Relaxed surfaces of FeGa4Al (I4/mcm)

Miller indices refer to the conventional cell with roughly a = 6.3 Å, c = 9.6 Å. A slab's termination, or an adsorbate's site, needn't be the most stable one. Unless it was free, the lattice is the bulk crystal's, which may come from another functional.

A (110) slab (6 Al, 6 Fe and 24 Ga atoms, net moment 10 μB), relaxed in r2SCAN with the first 12 atoms held:
36
Lattice="6.5388 0 0 -0.4932 6.5202 0 0 0 26.1072" pbc="T T F"
Ga 6.102 1.568 11.516
Ga 3.46 1.692 11.516
Ga 1.426 3.578 11.516
Ga 1.103 6.202 11.516
Ga 5.551 3.947 12.886
Ga 3.517 5.833 12.886
Al 0 0 13.739
Fe 4.781 1.63 13.739
Al 3.023 3.26 13.739
Fe 1.265 4.89 13.739
Ga 2.528 0.687 14.591
Ga 0.495 2.573 14.591
Ga 4.949 0.254 7.127
Ga 4.613 3.006 7.127
Ga 2.65 4.826 7.127
Ga -0.12 4.954 7.127
Ga 2.505 0.708 8.518
Ga 0.517 2.552 8.518
Fe 4.781 1.63 9.277
Al 3.026 3.263 9.35
Fe 1.265 4.89 9.277
Al 6.043 6.517 9.35
Ga 5.547 3.951 10.114
Ga 3.521 5.83 10.114
Ga 4.937 0.303 15.94
Ga 4.625 2.957 15.94
Ga 2.6 4.834 15.94
Ga -0.07 4.946 15.94
Ga 2.455 0.755 17.431
Ga 0.568 2.505 17.431
Fe 4.781 1.63 18.076
Fe 1.265 4.89 18.076
Al 3.057 3.297 18.207
Al 6.011 6.483 18.207
Ga 5.588 3.913 18.86
Ga 3.48 5.867 18.86

A (100) slab (8 Al, 8 Fe and 32 Ga atoms, net moment 12.7 μB), relaxed in r2SCAN:
48
Lattice="6.2874 0 0 0 9.5897 0 0 0 25.5092" pbc="T T F"
Ga 1.919 2.13 6.816
Ga 4.369 2.665 6.816
Ga 4.369 6.924 6.816
Ga 1.919 7.46 6.816
Al 0.12 0 7.856
Al 6.167 4.795 7.856
Fe 0 2.397 8.094
Fe 0 7.192 8.094
Ga 4.174 1.334 9.107
Ga 2.113 3.461 9.107
Ga 2.113 6.129 9.107
Ga 4.174 8.255 9.107
Ga 0.981 1.35 10.175
Ga 5.307 3.445 10.175
Ga 5.307 6.145 10.175
Ga 0.981 8.24 10.175
Al 3.118 0 11.193
Fe 3.144 2.397 11.214
Al 3.169 4.795 11.193
Fe 3.144 7.192 11.214
Ga 5.322 1.393 12.123
Ga 0.965 3.402 12.123
Ga 0.965 6.188 12.123
Ga 5.322 8.197 12.123
Ga 2.178 1.393 13.386
Ga 4.109 3.402 13.386
Ga 4.109 6.188 13.386
Ga 2.178 8.197 13.386
Al 6.262 0 14.316
Fe 0 2.397 14.295
Al 0.026 4.795 14.316
Fe 0 7.192 14.295
Ga 4.124 1.35 15.334
Ga 2.163 3.445 15.334
Ga 2.163 6.145 15.334
Ga 4.124 8.24 15.334
Ga 1.031 1.334 16.402
Ga 5.257 3.461 16.402
Ga 5.257 6.129 16.402
Ga 1.031 8.255 16.402
Fe 3.144 2.397 17.416
Fe 3.144 7.192 17.416
Al 3.264 0 17.653
Al 3.024 4.795 17.653
Ga 5.063 2.13 18.694
Ga 1.225 2.665 18.694
Ga 1.225 6.924 18.694
Ga 5.063 7.46 18.694

A (102) slab (12 Al, 12 Fe and 48 Ga atoms, net moment 22 μB), relaxed in r2SCAN:
72
Lattice="6.2874 0 0 0 15.8142 0 0 0 24.7017" pbc="T T F"
Ga 1.757 0.815 7.15
Ga 4.53 8.722 7.15
Ga 1.332 5.069 7.347
Ga 4.955 12.976 7.347
Al 0.011 2.727 7.609
Fe 3.054 6.793 7.621
Al 6.277 10.634 7.609
Fe 3.233 14.7 7.621
Ga 5.29 0.262 7.784
Ga 0.997 8.169 7.784
Ga 4.091 4.52 8.153
Ga 2.196 12.427 8.153
Ga 5.369 6.701 8.87
Ga 0.919 14.609 8.87
Ga 2.156 2.88 9.22
Ga 4.131 10.788 9.22
Al 3.152 0.374 9.53
Fe 6.252 4.358 9.484
Al 3.136 8.281 9.53
Fe 0.036 12.265 9.484
Ga 2.113 5.758 9.798
Ga 4.175 13.666 9.798
Ga 5.321 1.995 10.011
Ga 0.966 9.902 10.011
Ga 4.094 4.176 10.898
Ga 2.193 12.084 10.898
Ga 0.975 0.467 11.177
Ga 5.313 8.374 11.177
Fe 3.144 1.874 11.399
Al 6.228 5.819 11.392
Fe 3.144 9.781 11.399
Al 0.06 13.726 11.392
Ga 0.983 3.249 11.575
Ga 5.305 11.156 11.575
Ga 2.177 7.425 11.942
Ga 4.11 15.332 11.942
Ga 5.321 1.706 12.76
Ga 0.966 9.613 12.76
Ga 4.126 5.881 13.126
Ga 2.161 13.788 13.126
Al 3.084 3.311 13.309
Fe 0 7.257 13.302
Al 3.204 11.218 13.309
Fe 0 15.164 13.302
Ga 2.169 0.756 13.524
Ga 4.118 8.663 13.524
Ga 0.951 4.954 13.803
Ga 5.337 12.861 13.803
Ga 2.177 7.135 14.691
Ga 4.11 15.043 14.691
Ga 5.256 3.372 14.903
Ga 1.031 11.279 14.903
Al 6.279 0.849 15.171
Fe 3.108 4.773 15.218
Al 0.008 8.756 15.171
Fe 3.179 12.68 15.218
Ga 5.3 6.25 15.482
Ga 0.987 14.157 15.482
Ga 2.225 2.429 15.832
Ga 4.062 10.336 15.832
Ga 0.947 4.611 16.548
Ga 5.34 12.518 16.548
Ga 4.141 0.961 16.918
Ga 2.146 8.868 16.918
Fe 6.198 2.337 17.081
Al 3.154 6.404 17.092
Fe 0.09 10.244 17.081
Al 3.133 14.311 17.092
Ga 4.476 4.062 17.355
Ga 1.812 11.969 17.355
Ga 1.386 0.409 17.552
Ga 4.901 8.316 17.552

A (312) slab (12 Al, 12 Fe and 48 Ga atoms, net moment 20.1 μB), relaxed in r2SCAN:
72
Lattice="6.5388 0 0 0.9863 15.7834 0 0 0 25.2296" pbc="T T F"
Ga 0.844 7.709 7.289
Fe 5.291 8.968 7.275
Ga 2.192 5.47 7.372
Ga 4.531 11.292 7.927
Al 7.093 10.368 8.019
Ga 4.478 6.853 8.064
Ga 2.93 9.304 8.068
Ga 2.405 14.057 8.17
Al 6.234 2.421 8.32
Ga 3.676 2.653 8.756
Ga 6.604 12.863 8.903
Ga 7.115 15.671 8.943
Fe 2.327 11.714 8.982
Ga 4.421 15.603 8.982
Fe 1.561 3.835 9.058
Ga 0.859 6.299 9.57
Ga 5.494 8.811 9.721
Al 3.399 5.205 9.866
Ga 1.592 1.52 10.038
Al 4.088 13.015 9.957
Ga 5.893 4.249 10.156
Ga 2.969 7.767 10.655
Fe 5.807 14.449 10.743
Fe 5.203 6.555 10.815
Ga 0.966 10.457 10.761
Ga 3.617 10.493 10.807
Ga 1.549 13.217 11.026
Ga 4.061 1.074 11.339
Ga 1.899 3.667 11.553
Al 7.011 7.875 11.742
Al 1.002 15.777 11.708
Ga 5.649 12.082 11.899
Ga 3.559 14.779 11.99
Ga 6.042 2.58 12.409
Fe 1.765 1.348 12.624
Ga 3.944 5.241 12.574
Fe 2.244 9.237 12.605
Ga 6.604 5.344 12.656
Ga 4.506 8.005 12.821
Ga 1.436 11.589 13.24
Ga 5.886 14.287 13.33
Al 3.537 2.71 13.488
Al 3.993 10.591 13.522
Ga 2.11 6.918 13.677
Ga 6.487 9.511 13.891
Ga 3.446 13.152 14.204
Ga 0.392 0.092 14.423
Fe 5.345 4.03 14.415
Ga 3.043 0.128 14.469
Fe 5.727 11.919 14.487
Ga 1.04 2.818 14.575
Ga 4.655 6.336 15.073
Ga 2.418 9.066 15.192
Al 0.907 13.354 15.273
Al 0.61 5.38 15.363
Ga 5.054 1.774 15.508
Ga 3.15 4.286 15.66
Fe 2.448 6.75 16.172
Ga 7.114 10.766 16.247
Fe 2.669 14.655 16.248
Ga 4.419 10.697 16.287
Ga 4.931 13.506 16.326
Ga 6.872 7.933 16.474
Al 4.314 8.164 16.91
Ga 2.59 12.311 17.06
Al 3.455 0.218 17.211
Ga 1.079 1.282 17.162
Ga 6.07 3.732 17.166
Ga 7.003 15.077 17.303
Ga 3.165 2.876 17.941
Ga 1.817 5.115 17.857
Fe 5.257 1.617 17.954

A (321) slab (12 Al, 12 Fe and 48 Ga atoms, net moment 20.4 μB), relaxed in r2SCAN with the first 27 atoms held:
72
Lattice="6.5388 0 0 -2.0365 16.8959 0 0 0 24.7304" pbc="T T F"
Ga 1.92 3.424 10.501
Fe -0.772 12.178 10.585
Ga -0.001 9.718 10.798
Ga 3.953 5.243 10.998
Ga 0.056 5.363 11.03
Al 0.986 13.751 11.014
Ga 4.011 0.887 11.23
Fe 2.744 15.323 11.443
Ga 2.09 7.182 11.526
Ga 6.044 2.707 11.726
Al 0 0 11.872
Ga -1.542 14.189 12.017
Ga 2.413 9.714 12.217
Fe 1.758 1.573 12.301
Ga 0.492 16.009 12.513
Al 3.516 3.145 12.73
Ga 4.446 11.533 12.713
Ga 0.549 11.653 12.746
Ga 4.504 7.178 12.946
Fe 5.274 4.718 13.158
Ga 2.583 13.472 13.242
Ga -0.001 8.997 13.442
Al 0.493 6.29 13.587
Ga 0.988 3.584 13.733
Ga 2.906 16.004 13.933
Fe 2.251 7.863 14.016
Ga 3.021 5.403 14.229
Ga 5.356 7.915 7.353
Ga 0.876 9.645 7.634
Ga 3.532 9.809 7.594
Al 6.21 1.123 7.88
Ga 0.839 5.186 7.937
Ga 3.66 1.613 8.096
Ga -0.975 11.496 8.07
Fe 1.507 2.764 8.153
Al 3.362 4.375 8.392
Ga 3.01 7.029 8.404
Ga -0.644 14.049 8.822
Fe 5.222 5.931 8.879
Ga 5.765 3.453 8.959
Al 0.517 7.448 9.335
Ga 1.343 15.843 9.321
Ga 4.069 15.854 9.302
Ga 1.49 11.488 9.604
Fe 2.251 9.043 9.734
Ga 1.6 0.884 9.782
Ga 3.505 13.259 10.091
Al 4.032 10.579 10.174
Ga 4.513 7.936 10.337
Ga 0.458 0.944 14.42
Ga 3.124 1.059 14.417
Al 3.95 9.443 14.384
Ga 5.149 2.85 14.875
Fe -0.828 10.96 14.885
Ga -1.499 13.428 14.924
Al 0.977 12.537 15.31
Ga 0.417 15.167 15.251
Ga 1.421 9.868 15.43
Fe 2.748 14.17 15.649
Ga 5.649 5.364 15.677
Ga 3.469 11.694 15.861
Ga 0.917 7.197 16.157
Ga 3.491 7.334 16.222
Al 4.521 15.77 16.191
Ga -0.983 8.971 16.448
Fe 1.867 0.464 16.463
Ga 1.336 3.213 16.542
Ga 1.992 16.216 16.926
Al 3.676 2.001 17.014
Ga 3.356 4.843 16.992
Fe 5.503 3.547 17.309
Ga 6.284 1.264 17.355

A (211) slab (8 Al, 8 Fe and 32 Ga atoms, net moment 13.5 μB), relaxed in r2SCAN with the first 21 atoms held:
48
Lattice="6.5388 0 0 -2.5297 10.7434 0 0 0 24.3898" pbc="T T F"
Ga -1.103 4.727 10.311
Fe -0.772 10.387 10.443
Ga 0.988 2.106 10.626
Ga 1.481 9.176 10.829
Al 3.516 1.128 11.117
Ga 0.93 6.443 11.092
Ga 3.572 6.556 11.143
Ga 3.021 3.823 11.406
Ga 6.044 0.15 11.609
Fe 5.274 2.612 11.792
Ga -0.933 8.273 11.923
Al 0.493 4.096 12.466
Ga -0.61 10.662 13.01
Fe 2.251 5.58 13.141
Ga 1.481 8.042 13.324
Ga 4.504 4.369 13.527
Ga 3.953 1.636 13.79
Ga 0.056 1.749 13.841
Al 4.009 7.064 13.816
Ga 3.515 9.759 14.104
Ga -0.001 6.085 14.307
Al 3.238 2.89 7.285
Ga 0.69 3.268 7.729
Fe 5.067 4.44 7.862
Ga 2.342 9.564 7.898
Ga 4.391 6.866 8.05
Ga 3.037 0.575 8.421
Al 0.379 5.964 8.376
Ga 0.34 0.506 8.491
Ga 2.796 4.983 8.795
Ga -0.021 8.562 8.806
Fe 2.219 7.422 9.104
Ga 5.088 2.351 9.196
Al 4.028 8.855 9.839
Fe -0.766 8.554 14.459
Ga 2.098 3.458 14.559
Al 0.962 10.05 15.116
Fe 5.291 0.753 15.822
Ga 2.618 5.815 15.759
Ga -1.542 10.343 16.158
Ga 4.711 3.505 16.269
Al 0.527 2.283 16.516
Ga 4.502 7.5 16.492
Ga 0.532 7.689 16.541
Ga 3.122 1.437 16.747
Ga 0.222 5.099 16.893
Ga 2.632 9.253 17.037
Fe 2.355 3.747 17.052

A (114) slab (10 Al, 10 Fe and 40 Ga atoms, net moment 18.4 μB), relaxed in r2SCAN:
60
Lattice="8.8917 0 0 4.4459 10.1021 0 0 0 25.1692" pbc="T T F"
Ga 11.115 5.787 7.471
Ga 4.225 7.507 7.986
Ga 9.112 7.507 7.986
Ga 6.669 3.912 8.062
Ga 3.645 2.703 8.403
Ga 9.692 2.703 8.403
Fe 4.434 5.111 8.388
Fe 8.904 5.111 8.388
Al 4.41 9.977 8.415
Al 8.928 9.977 8.415
Ga 6.669 6.496 8.608
Ga 6.669 1.415 9.06
Ga 2.223 4.732 9.811
Ga 6.669 10.042 9.986
Ga 5.27 3.597 10.364
Ga 8.067 3.597 10.364
Fe 4.441 1.148 10.459
Fe 8.896 1.148 10.459
Al 4.473 6.232 10.481
Al 8.864 6.232 10.481
Ga 9.79 8.807 10.676
Ga 12.439 8.807 10.676
Ga 2.223 2.406 10.942
Ga 6.669 7.613 11.272
Ga 6.669 0.972 11.699
Ga 11.115 6.121 12.087
Ga 5.281 9.748 12.411
Ga 8.056 9.748 12.411
Al 4.446 2.276 12.585
Al 8.892 2.276 12.585
Fe 4.445 7.327 12.585
Fe 8.893 7.327 12.585
Ga 5.281 4.905 12.758
Ga 8.056 4.905 12.758
Ga 11.115 8.532 13.082
Ga 2.223 3.58 13.47
Ga 6.669 7.041 13.897
Ga 6.669 2.146 14.228
Ga 3.548 5.847 14.493
Ga 9.79 5.847 14.493
Fe 4.451 3.404 14.71
Fe 8.887 3.404 14.71
Al 4.473 8.422 14.688
Al 8.864 8.422 14.688
Ga 0.824 0.954 14.805
Ga 3.622 0.954 14.805
Ga 6.669 4.612 15.183
Ga 11.115 9.921 15.359
Ga 2.223 3.137 16.109
Ga 6.669 8.158 16.561
Ga 5.246 1.849 16.766
Ga 8.091 1.849 16.766
Al 4.41 4.677 16.755
Al 8.928 4.677 16.755
Fe 4.434 9.542 16.781
Fe 8.904 9.542 16.781
Ga 2.223 0.64 17.107
Ga 4.225 7.147 17.183
Ga 9.112 7.147 17.183
Ga 11.115 8.867 17.699

A (310) slab (12 Al, 12 Fe and 48 Ga atoms, net moment 18.2 μB), relaxed in r2SCAN with the first 28 atoms held:
72
Lattice="9.5897 0 0 -4.7948 9.9413 0 0 0 25.9199" pbc="T T F"
Ga -1.387 8.185 10.897
Ga 1.387 8.185 10.897
Ga 3.408 1.607 11.047
Ga 6.182 1.607 11.047
Al 0 3.977 11.278
Fe 2.397 3.977 11.278
Al 4.795 3.977 11.278
Fe 7.192 3.977 11.278
Ga 3.408 6.346 11.51
Ga 6.182 6.346 11.51
Ga -3.408 9.71 11.659
Ga 3.408 9.71 11.659
Ga 1.387 2.22 12.885
Ga 8.203 2.22 12.885
Ga -1.387 5.584 13.035
Ga 1.387 5.584 13.035
Fe -2.397 7.953 13.266
Al 0 7.953 13.266
Fe 2.397 7.953 13.266
Al 4.795 7.953 13.266
Ga 3.408 0.381 13.498
Ga 6.182 0.381 13.498
Ga 3.408 3.745 13.648
Ga 6.182 3.745 13.648
Ga 3.408 6.196 14.873
Ga 6.182 6.196 14.873
Ga -3.408 9.56 15.023
Ga 3.408 9.56 15.023
Ga 2.518 3.806 6.491
Ga 7.072 3.806 6.491
Al 0 5.762 7.219
Al 4.795 5.82 7.237
Fe -2.393 5.957 7.467
Fe 2.393 5.957 7.467
Ga 3.363 1.729 7.673
Ga 6.227 1.729 7.673
Ga -1.349 8.195 7.764
Ga 1.349 8.195 7.764
Ga -3.511 7.675 8.916
Ga 3.511 7.675 8.916
Ga 3.426 4.271 9.007
Ga 6.163 4.271 9.007
Al 4.795 0.061 9.237
Fe 2.421 0.012 9.301
Fe 7.169 0.012 9.301
Al 0 0.054 9.299
Ga 1.406 2.37 9.504
Ga 8.184 2.37 9.504
Ga -1.353 5.707 9.683
Ga 1.353 5.707 9.683
Al 0 1.969 15.195
Fe 2.405 1.963 15.302
Al 4.795 1.959 15.265
Fe 7.185 1.963 15.302
Ga -1.326 4.323 15.465
Ga 1.326 4.323 15.465
Ga -1.374 7.72 15.555
Ga 1.374 7.72 15.555
Ga 3.48 3.75 16.832
Ga 6.11 3.75 16.832
Ga 3.453 0.236 16.897
Ga 6.137 0.236 16.897
Fe -2.392 5.96 17.151
Fe 2.392 5.96 17.151
Al 0 6.185 17.348
Al 4.795 6.256 17.282
Ga 1.294 1.597 17.605
Ga 8.296 1.597 17.605
Ga -2.377 8.144 18.031
Ga 2.377 8.144 18.031
Ga -1.355 4.097 18.403
Ga 1.355 4.097 18.403

A (001) slab (12 Al, 12 Fe and 48 Ga atoms, net moment 18.8 μB), relaxed in r2SCAN:
72
Lattice="6.2874 0 0 0 12.5748 0 0 0 28.5245" pbc="T T F"
Ga 4.799 0.519 7.618
Ga 4.908 3.007 7.831
Ga 1.365 9.297 7.754
Al 2.644 11.443 8.027
Ga 1.891 6.837 8.148
Al 5.285 10.624 8.148
Ga 5.306 8.064 8.45
Ga 2.193 1.306 8.474
Ga 0.928 4.127 8.521
Ga 4.077 5.427 8.519
Fe 3.364 9.411 9.409
Fe 0.207 12.524 9.428
Fe 3.053 3.249 9.504
Fe 6.219 6.182 9.574
Ga 4.518 1.347 10.22
Ga 1.139 8.327 10.421
Ga 2.141 5.369 10.54
Ga 1.993 11.24 10.514
Ga 0.943 2.204 10.557
Ga 5.311 4.075 10.56
Ga 4.072 7.207 10.601
Ga 5.489 10.33 10.658
Al 0.018 0.017 11.844
Al 3.137 3.146 11.873
Al 0 6.29 11.923
Al 3.235 9.388 11.881
Ga 4.083 0.932 13.133
Ga 2.236 11.611 13.179
Ga 0.998 2.154 13.279
Ga 5.257 4.171 13.331
Ga 2.197 5.332 13.272
Ga 4.132 7.25 13.325
Ga 1.069 8.413 13.29
Ga 5.355 10.4 13.278
Fe 0.017 0.005 14.226
Fe 3.139 3.144 14.262
Fe 0.017 6.283 14.299
Fe 3.174 9.431 14.262
Ga 5.257 2.116 15.194
Ga 0.998 4.133 15.246
Ga 5.355 8.463 15.246
Ga 1.069 10.45 15.235
Ga 4.132 11.613 15.2
Ga 2.197 0.955 15.252
Ga 2.236 7.251 15.345
Ga 4.083 5.356 15.391
Al 3.235 9.474 16.643
Al 0 12.572 16.601
Al 3.137 3.142 16.651
Al 0.018 6.27 16.68
Ga 5.489 8.532 17.867
Ga 4.072 11.655 17.924
Ga 2.141 0.919 17.984
Ga 5.311 2.213 17.964
Ga 0.943 4.084 17.968
Ga 1.993 7.622 18.01
Ga 1.139 10.535 18.104
Ga 4.518 4.941 18.305
Fe 6.219 0.105 18.951
Fe 3.053 3.039 19.02
Fe 0.207 6.338 19.097
Fe 3.364 9.451 19.116
Ga 4.077 0.861 20.006
Ga 0.928 2.161 20.004
Ga 2.193 4.982 20.051
Ga 5.306 10.798 20.075
Al 5.285 8.239 20.376
Ga 1.891 12.025 20.376
Al 2.644 7.419 20.497
Ga 4.908 3.28 20.694
Ga 1.365 9.565 20.77
Ga 4.799 5.769 20.907

A (112) slab (8 Al, 8 Fe and 32 Ga atoms, net moment 13.9 μB), relaxed in r2SCAN:
48
Lattice="6.5388 0 0 0 8.8917 0 0 0 27.1804" pbc="T T F"
Al 3.294 8.887 7.269
Ga 4.684 6.586 7.607
Ga 0.904 8.279 7.716
Ga 0.685 5.724 8.016
Ga 3.846 2.298 8.466
Fe 5.211 4.424 8.722
Fe 5.268 8.841 8.755
Ga 6.418 2.179 8.866
Ga 2.953 5.186 9.481
Ga 3.015 8.05 9.754
Ga 5.482 6.658 10.182
Al 0.466 4.366 10.359
Al 0.495 8.876 10.408
Ga 2.082 2.194 10.497
Ga 4.53 0.903 11.037
Ga 4.455 3.601 11.024
Ga 1.055 6.622 11.851
Fe 2.247 4.393 11.958
Ga 3.641 6.599 12.004
Fe 2.28 8.858 12.002
Ga 0.03 0.834 12.941
Ga 6.535 3.529 12.915
Ga 2.447 2.188 13.122
Al 3.978 4.402 13.596
Al 4.04 8.848 13.585
Ga 5.571 6.634 14.059
Ga 1.449 5.28 14.239
Ga 1.483 7.974 14.265
Ga 4.378 2.154 15.176
Fe 5.738 4.412 15.178
Fe 5.772 8.838 15.222
Ga 0.424 2.176 15.329
Ga 3.488 5.349 16.144
Ga 3.564 8.047 16.156
Ga 5.936 6.64 16.684
Al 0.985 4.43 16.773
Al 1.014 8.812 16.821
Ga 2.536 2.212 16.999
Ga 5.004 3.604 17.426
Ga 5.066 0.74 17.699
Ga 1.6 6.625 18.314
Fe 2.75 4.395 18.426
Fe 2.807 8.87 18.458
Ga 4.172 6.744 18.715
Ga 0.794 1.279 19.164
Ga 0.576 3.833 19.464
Ga 3.335 2.141 19.573
Al 4.724 4.441 19.912
